Relaxed structures from a DFT study of SiFCH3 adsorbed on Si-terminated PtSi(011) (axes b < a < c)

They can include metastable forms and reference structures, such as a clean host or a free molecule. Learned potentials proposed many of the starting structures, and made any amorphous part.

A slab (CFH3Pt48Si49), relaxed in rev-vdW-DF2 with the first 48 atoms held:
102
Lattice="13.2958 0 0 -5.9615 11.8844 0 0 0 25" pbc="T T F"
Si 6.135 1.099 6
Si 12.101 1.52 6
Si 1.321 4.07 6
Si 7.286 4.491 6
Si -3.494 7.041 6
Si 2.472 7.462 6
Si 4.988 10.012 6
Si -2.342 10.433 6
Pt 3.877 0.831 6.859
Pt 8.06 2.352 6.859
Pt -0.938 3.802 6.859
Pt 3.245 5.323 6.859
Pt 7.544 6.773 6.859
Pt -1.569 8.294 6.859
Pt 2.729 9.744 6.859
Pt 6.912 11.265 6.859
Pt 10.164 0.376 7.21
Pt 1.167 1.826 7.21
Pt 5.35 3.347 7.21
Pt 9.648 4.797 7.21
Pt 0.535 6.318 7.21
Pt 4.834 7.768 7.21
Pt -4.279 9.289 7.21
Pt 0.019 10.739 7.21
Si 7.906 0.108 8.069
Si 10.422 2.658 8.069
Si 3.091 3.079 8.069
Si 5.607 5.629 8.069
Si -1.723 6.051 8.069
Si 0.793 8.601 8.069
Si 6.758 9.022 8.069
Si -4.021 11.572 8.069
Si 4.608 0.151 9.099
Si 7.124 2.701 9.099
Si -0.206 3.122 9.099
Si 2.31 5.672 9.099
Si 8.275 6.093 9.099
Si -2.505 8.643 9.099
Si 3.461 9.065 9.099
Si 5.977 11.615 9.099
Pt 0.567 0.984 9.958
Pt 4.866 2.433 9.958
Pt 9.049 3.955 9.958
Pt 0.051 5.405 9.958
Pt 4.234 6.926 9.958
Pt 8.533 8.376 9.958
Pt -0.58 9.897 9.958
Pt 3.719 11.347 9.958
Pt 6.943 0.502 10.234
Pt 11.171 1.96 10.293
Pt 2.138 3.448 10.266
Pt 6.36 4.938 10.265
Pt -2.673 6.417 10.269
Pt 1.536 7.892 10.256
Pt 5.811 9.384 10.255
Pt -3.27 10.877 10.259
Si 1.713 10.218 11.025
Si 2.835 1.301 11.11
Si 8.943 1.639 11.134
Si -1.971 4.272 11.13
Si 4.131 4.606 11.124
Si 6.524 7.239 11.11
Si 7.795 10.553 11.124
Si -0.692 7.576 11.16
Si -0.476 1.225 12.306
Si 5.527 1.667 12.266
Si 8.074 4.2 12.297
Si 0.696 4.621 12.302
Si 3.232 7.115 12.262
Si 9.232 7.598 12.3
Si -1.595 10.133 12.307
Si 4.387 10.554 12.291
Pt 0.397 11.357 12.892
Pt 1.525 2.432 13.035
Pt 5.738 3.951 13.048
Pt 5.217 8.351 13.009
Pt 2.448 9.288 13.046
Pt 10.045 5.43 13.058
Pt 0.883 6.909 13.096
Pt -3.908 9.898 13.066
Pt 3.565 0.435 13.183
Pt 10.495 0.923 13.162
Pt 7.85 1.916 13.216
Pt -1.265 3.382 13.216
Pt 3.018 4.861 13.208
Pt 7.258 6.365 13.192
Pt 6.684 10.814 13.205
Pt -1.755 7.896 13.296
Si 4.973 6.104 14.149
Si 1.287 0.186 14.161
Si 3.81 2.713 14.162
Si 9.76 3.156 14.186
Si -0.996 5.683 14.176
Si 7.469 8.651 14.153
Si 0.267 9.183 14.179
Si 2.523 11.555 14.157
Si 1.29 10.472 15.936
H 5.555 0.356 16.327
F 2.159 9.581 16.976
C 0.23 11.617 16.97
H 6.829 0.386 17.585
H -0.409 11.021 17.639

A slab (CFH3Pt48Si49), relaxed in rev-vdW-DF2 with the first 48 atoms held:
102
Lattice="13.2958 0 0 -5.9615 11.8844 0 0 0 25" pbc="T T F"
Si 6.135 1.099 6
Si 12.101 1.52 6
Si 1.321 4.07 6
Si 7.286 4.491 6
Si -3.494 7.041 6
Si 2.472 7.462 6
Si 4.988 10.012 6
Si -2.342 10.433 6
Pt 3.877 0.831 6.859
Pt 8.06 2.352 6.859
Pt -0.938 3.802 6.859
Pt 3.245 5.323 6.859
Pt 7.544 6.773 6.859
Pt -1.569 8.294 6.859
Pt 2.729 9.744 6.859
Pt 6.912 11.265 6.859
Pt 10.164 0.376 7.21
Pt 1.167 1.826 7.21
Pt 5.35 3.347 7.21
Pt 9.648 4.797 7.21
Pt 0.535 6.318 7.21
Pt 4.834 7.768 7.21
Pt -4.279 9.289 7.21
Pt 0.019 10.739 7.21
Si 7.906 0.108 8.069
Si 10.422 2.658 8.069
Si 3.091 3.079 8.069
Si 5.607 5.629 8.069
Si -1.723 6.051 8.069
Si 0.793 8.601 8.069
Si 6.758 9.022 8.069
Si -4.021 11.572 8.069
Si 4.608 0.151 9.099
Si 7.124 2.701 9.099
Si -0.206 3.122 9.099
Si 2.31 5.672 9.099
Si 8.275 6.093 9.099
Si -2.505 8.643 9.099
Si 3.461 9.065 9.099
Si 5.977 11.615 9.099
Pt 0.567 0.984 9.958
Pt 4.866 2.433 9.958
Pt 9.049 3.955 9.958
Pt 0.051 5.405 9.958
Pt 4.234 6.926 9.958
Pt 8.533 8.376 9.958
Pt -0.58 9.897 9.958
Pt 3.719 11.347 9.958
Pt 5.796 9.415 10.234
Pt 6.953 0.477 10.266
Pt 11.175 1.967 10.265
Pt 2.141 3.446 10.269
Pt 6.35 4.921 10.256
Pt -2.67 6.413 10.255
Pt 1.544 7.906 10.259
Pt -3.273 10.873 10.293
Si 6.527 7.247 11.025
Si 2.844 1.301 11.13
Si 8.945 1.635 11.124
Si -1.957 4.268 11.11
Si -0.686 7.582 11.124
Si 1.688 10.215 11.11
Si 7.796 10.552 11.134
Si 4.122 4.605 11.16
Si -0.408 1.229 12.297
Si 5.511 1.649 12.302
Si 8.046 4.144 12.262
Si 0.75 4.627 12.3
Si 3.219 7.162 12.307
Si 9.201 7.583 12.291
Si -1.623 10.138 12.306
Si 4.38 10.58 12.266
Pt 5.211 8.386 12.891
Pt 10.552 0.98 13.048
Pt 10.031 5.38 13.009
Pt 7.262 6.317 13.046
Pt 0.378 11.345 13.035
Pt 1.564 2.459 13.058
Pt 5.698 3.937 13.095
Pt 0.906 6.927 13.066
Pt 3.549 0.411 13.216
Pt 7.833 1.889 13.208
Pt -1.224 3.394 13.192
Pt -1.798 7.843 13.205
Pt 2.418 9.348 13.182
Pt -3.948 9.836 13.163
Pt 6.702 10.829 13.215
Pt 3.06 4.925 13.296
Si 9.787 3.133 14.149
Si 1.278 0.185 14.186
Si 3.819 2.712 14.176
Si -1.012 5.68 14.153
Si 5.08 6.212 14.178
Si 7.337 8.584 14.157
Si 0.14 9.099 14.161
Si 2.662 11.627 14.162
Si 6.102 7.502 15.935
H 4.407 9.274 16.319
F 6.969 6.611 16.976
C 5.038 8.648 16.965
H 4.392 8.051 17.628
H 5.673 9.298 17.586

A slab (CFH3Pt48Si49), relaxed in rev-vdW-DF2 with the first 48 atoms held:
102
Lattice="13.2958 0 0 -5.9615 11.8844 0 0 0 25" pbc="T T F"
Si 6.135 1.099 6
Si 12.101 1.52 6
Si 1.321 4.07 6
Si 7.286 4.491 6
Si -3.494 7.041 6
Si 2.472 7.462 6
Si 4.988 10.012 6
Si -2.342 10.433 6
Pt 3.877 0.831 6.859
Pt 8.06 2.352 6.859
Pt -0.938 3.802 6.859
Pt 3.245 5.323 6.859
Pt 7.544 6.773 6.859
Pt -1.569 8.294 6.859
Pt 2.729 9.744 6.859
Pt 6.912 11.265 6.859
Pt 10.164 0.376 7.21
Pt 1.167 1.826 7.21
Pt 5.35 3.347 7.21
Pt 9.648 4.797 7.21
Pt 0.535 6.318 7.21
Pt 4.834 7.768 7.21
Pt -4.279 9.289 7.21
Pt 0.019 10.739 7.21
Si 7.906 0.108 8.069
Si 10.422 2.658 8.069
Si 3.091 3.079 8.069
Si 5.607 5.629 8.069
Si -1.723 6.051 8.069
Si 0.793 8.601 8.069
Si 6.758 9.022 8.069
Si -4.021 11.572 8.069
Si 4.608 0.151 9.099
Si 7.124 2.701 9.099
Si -0.206 3.122 9.099
Si 2.31 5.672 9.099
Si 8.275 6.093 9.099
Si -2.505 8.643 9.099
Si 3.461 9.065 9.099
Si 5.977 11.615 9.099
Pt 0.567 0.984 9.958
Pt 4.866 2.433 9.958
Pt 9.049 3.955 9.958
Pt 0.051 5.405 9.958
Pt 4.234 6.926 9.958
Pt 8.533 8.376 9.958
Pt -0.58 9.897 9.958
Pt 3.719 11.347 9.958
Pt -2.686 6.447 10.232
Pt 6.956 0.474 10.269
Pt 11.166 1.953 10.261
Pt 2.144 3.441 10.256
Pt 6.358 4.934 10.258
Pt 1.542 7.901 10.293
Pt 5.806 9.389 10.267
Pt -3.268 10.879 10.264
Si -1.958 4.282 11.022
Si 2.857 1.296 11.11
Si 4.127 4.61 11.124
Si 6.503 7.242 11.11
Si -0.684 7.58 11.136
Si 1.696 10.213 11.13
Si 7.798 10.548 11.123
Si 8.937 1.633 11.162
Si -0.436 1.169 12.26
Si 5.564 1.653 12.301
Si 8.031 4.187 12.307
Si 0.711 4.608 12.293
Si 3.186 7.164 12.306
Si 9.195 7.604 12.268
Si -1.558 10.136 12.298
Si 4.359 10.559 12.301
Pt 10.024 5.407 12.892
Pt 1.548 2.405 13.009
Pt -1.225 3.335 13.035
Pt 5.189 8.371 13.035
Pt -3.894 9.891 13.047
Pt 10.511 0.959 13.101
Pt 5.718 3.955 13.063
Pt 0.413 11.368 13.057
Pt 3.589 0.419 13.191
Pt 3.012 4.869 13.206
Pt 7.232 6.376 13.183
Pt 0.863 6.857 13.17
Pt -1.778 7.851 13.218
Pt 2.398 9.32 13.217
Pt 6.682 10.801 13.205
Pt 7.874 1.95 13.297
Si 1.305 0.16 14.155
Si 3.8 2.706 14.152
Si 9.899 3.24 14.183
Si -1.156 5.6 14.169
Si 4.95 6.124 14.157
Si 7.476 8.655 14.154
Si 0.129 9.094 14.187
Si 2.669 11.621 14.177
Si 11.081 4.362 15.959
H -0.52 2.635 16.487
F 10.189 5.317 16.919
C -1.166 3.296 17.082
H 11.489 2.679 17.731
H -0.534 3.932 17.72

A slab (CFH3Pt48Si49), relaxed in rev-vdW-DF2 with the first 48 atoms held:
102
Lattice="13.2958 0 0 -5.9615 11.8844 0 0 0 25" pbc="T T F"
Si 6.135 1.099 6
Si 12.101 1.52 6
Si 1.321 4.07 6
Si 7.286 4.491 6
Si -3.494 7.041 6
Si 2.472 7.462 6
Si 4.988 10.012 6
Si -2.342 10.433 6
Pt 3.877 0.831 6.859
Pt 8.06 2.352 6.859
Pt -0.938 3.802 6.859
Pt 3.245 5.323 6.859
Pt 7.544 6.773 6.859
Pt -1.569 8.294 6.859
Pt 2.729 9.744 6.859
Pt 6.912 11.265 6.859
Pt 10.164 0.376 7.21
Pt 1.167 1.826 7.21
Pt 5.35 3.347 7.21
Pt 9.648 4.797 7.21
Pt 0.535 6.318 7.21
Pt 4.834 7.768 7.21
Pt -4.279 9.289 7.21
Pt 0.019 10.739 7.21
Si 7.906 0.108 8.069
Si 10.422 2.658 8.069
Si 3.091 3.079 8.069
Si 5.607 5.629 8.069
Si -1.723 6.051 8.069
Si 0.793 8.601 8.069
Si 6.758 9.022 8.069
Si -4.021 11.572 8.069
Si 4.608 0.151 9.099
Si 7.124 2.701 9.099
Si -0.206 3.122 9.099
Si 2.31 5.672 9.099
Si 8.275 6.093 9.099
Si -2.505 8.643 9.099
Si 3.461 9.065 9.099
Si 5.977 11.615 9.099
Pt 0.567 0.984 9.958
Pt 4.866 2.433 9.958
Pt 9.049 3.955 9.958
Pt 0.051 5.405 9.958
Pt 4.234 6.926 9.958
Pt 8.533 8.376 9.958
Pt -0.58 9.897 9.958
Pt 3.719 11.347 9.958
Pt -3.235 10.889 10.232
Pt 6.949 0.471 10.264
Pt 11.17 1.974 10.256
Pt 2.13 3.435 10.293
Pt 6.36 4.945 10.269
Pt -2.681 6.41 10.258
Pt 1.548 7.914 10.267
Pt 5.794 9.371 10.261
Si 7.799 10.569 11.021
Si 2.841 1.302 11.136
Si 8.932 1.65 11.11
Si -1.97 4.271 11.124
Si 4.128 4.61 11.13
Si -0.684 7.574 11.11
Si 1.691 10.214 11.123
Si 6.508 7.235 11.162
Si -0.441 1.217 12.293
Si 5.518 1.667 12.297
Si 8.038 4.229 12.301
Si 0.734 4.575 12.306
Si 3.243 7.146 12.301
Si 9.197 7.57 12.307
Si -1.566 10.143 12.268
Si 4.333 10.534 12.26
Pt -3.903 9.899 12.892
Pt 10.511 0.977 13.009
Pt 0.915 6.906 13.035
Pt 6.624 10.799 13.034
Pt 0.385 11.353 13.047
Pt 5.735 3.981 13.057
Pt 10.026 5.399 13.063
Pt 5.2 8.34 13.101
Pt 3.575 0.445 13.218
Pt 7.821 1.91 13.191
Pt 1.502 2.361 13.169
Pt -1.239 3.39 13.206
Pt 3.015 4.837 13.217
Pt -1.784 7.837 13.184
Pt 2.418 9.33 13.206
Pt 7.267 6.427 13.297
Si 3.83 2.707 14.186
Si 9.77 3.125 14.152
Si -0.987 5.685 14.157
Si 4.95 6.111 14.177
Si 7.513 8.815 14.183
Si 0.143 9.077 14.155
Si 2.651 11.637 14.155
Si -4.679 11.877 14.168
Si 7.984 10.376 15.958
H 5.68 11.112 16.481
F -4.057 10.008 16.916
C 6.559 10.834 17.079
H 6.296 9.984 17.727
H 6.842 11.685 17.718

A slab (CFH3Pt48Si49), relaxed in rev-vdW-DF2 with the first 48 atoms held:
102
Lattice="13.2958 0 0 -5.9615 11.8844 0 0 0 25" pbc="T T F"
Si 6.135 1.099 6
Si 12.101 1.52 6
Si 1.321 4.07 6
Si 7.286 4.491 6
Si -3.494 7.041 6
Si 2.472 7.462 6
Si 4.988 10.012 6
Si -2.342 10.433 6
Pt 3.877 0.831 6.859
Pt 8.06 2.352 6.859
Pt -0.938 3.802 6.859
Pt 3.245 5.323 6.859
Pt 7.544 6.773 6.859
Pt -1.569 8.294 6.859
Pt 2.729 9.744 6.859
Pt 6.912 11.265 6.859
Pt 10.164 0.376 7.21
Pt 1.167 1.826 7.21
Pt 5.35 3.347 7.21
Pt 9.648 4.797 7.21
Pt 0.535 6.318 7.21
Pt 4.834 7.768 7.21
Pt -4.279 9.289 7.21
Pt 0.019 10.739 7.21
Si 7.906 0.108 8.069
Si 10.422 2.658 8.069
Si 3.091 3.079 8.069
Si 5.607 5.629 8.069
Si -1.723 6.051 8.069
Si 0.793 8.601 8.069
Si 6.758 9.022 8.069
Si -4.021 11.572 8.069
Si 4.608 0.151 9.099
Si 7.124 2.701 9.099
Si -0.206 3.122 9.099
Si 2.31 5.672 9.099
Si 8.275 6.093 9.099
Si -2.505 8.643 9.099
Si 3.461 9.065 9.099
Si 5.977 11.615 9.099
Pt 0.567 0.984 9.958
Pt 4.866 2.433 9.958
Pt 9.049 3.955 9.958
Pt 0.051 5.405 9.958
Pt 4.234 6.926 9.958
Pt 8.533 8.376 9.958
Pt -0.58 9.897 9.958
Pt 3.719 11.347 9.958
Pt 6.952 0.473 10.253
Pt 11.178 1.969 10.262
Pt 2.136 3.445 10.269
Pt 6.36 4.941 10.275
Pt -2.675 6.414 10.266
Pt 1.548 7.913 10.264
Pt 5.803 9.382 10.252
Pt -3.266 10.892 10.277
Si 8.942 1.641 11.114
Si -1.972 4.271 11.118
Si 4.122 4.62 11.119
Si 6.508 7.244 11.13
Si -0.682 7.579 11.117
Si 1.702 10.216 11.116
Si 7.786 10.556 11.118
Si 2.856 1.308 11.157
Si -0.418 1.239 12.284
Si 5.497 1.634 12.29
Si 8.033 4.193 12.285
Si 0.732 4.609 12.273
Si 3.246 7.192 12.279
Si 9.189 7.56 12.287
Si -1.586 10.109 12.286
Si 4.392 10.57 12.292
Pt 10.538 0.998 13.039
Pt 10.027 5.384 13.042
Pt 0.915 6.918 13.04
Pt 5.224 8.39 13.044
Pt -3.924 9.859 13.02
Pt 0.407 11.323 13
Pt 1.584 2.438 13.081
Pt 5.692 3.938 13.057
Pt 7.823 1.904 13.186
Pt -1.219 3.402 13.192
Pt 3.021 4.94 13.216
Pt 7.23 6.35 13.205
Pt -1.796 7.82 13.193
Pt 2.435 9.342 13.201
Pt 6.692 10.831 13.206
Pt 3.593 0.345 13.303
Si 1.272 0.191 14.142
Si 0.15 9.063 14.15
Si 2.67 11.64 14.144
Si 3.793 2.863 14.217
Si 9.778 3.141 14.152
Si -0.989 5.686 14.17
Si 4.964 6.148 14.183
Si 7.483 8.655 14.165
Si 4.141 1.011 15.582
F 5.665 0.763 16.07
H 2.058 1.097 16.932
C 3.081 0.732 17.093
H -2.926 11.542 17.331
H 3.525 1.263 17.948
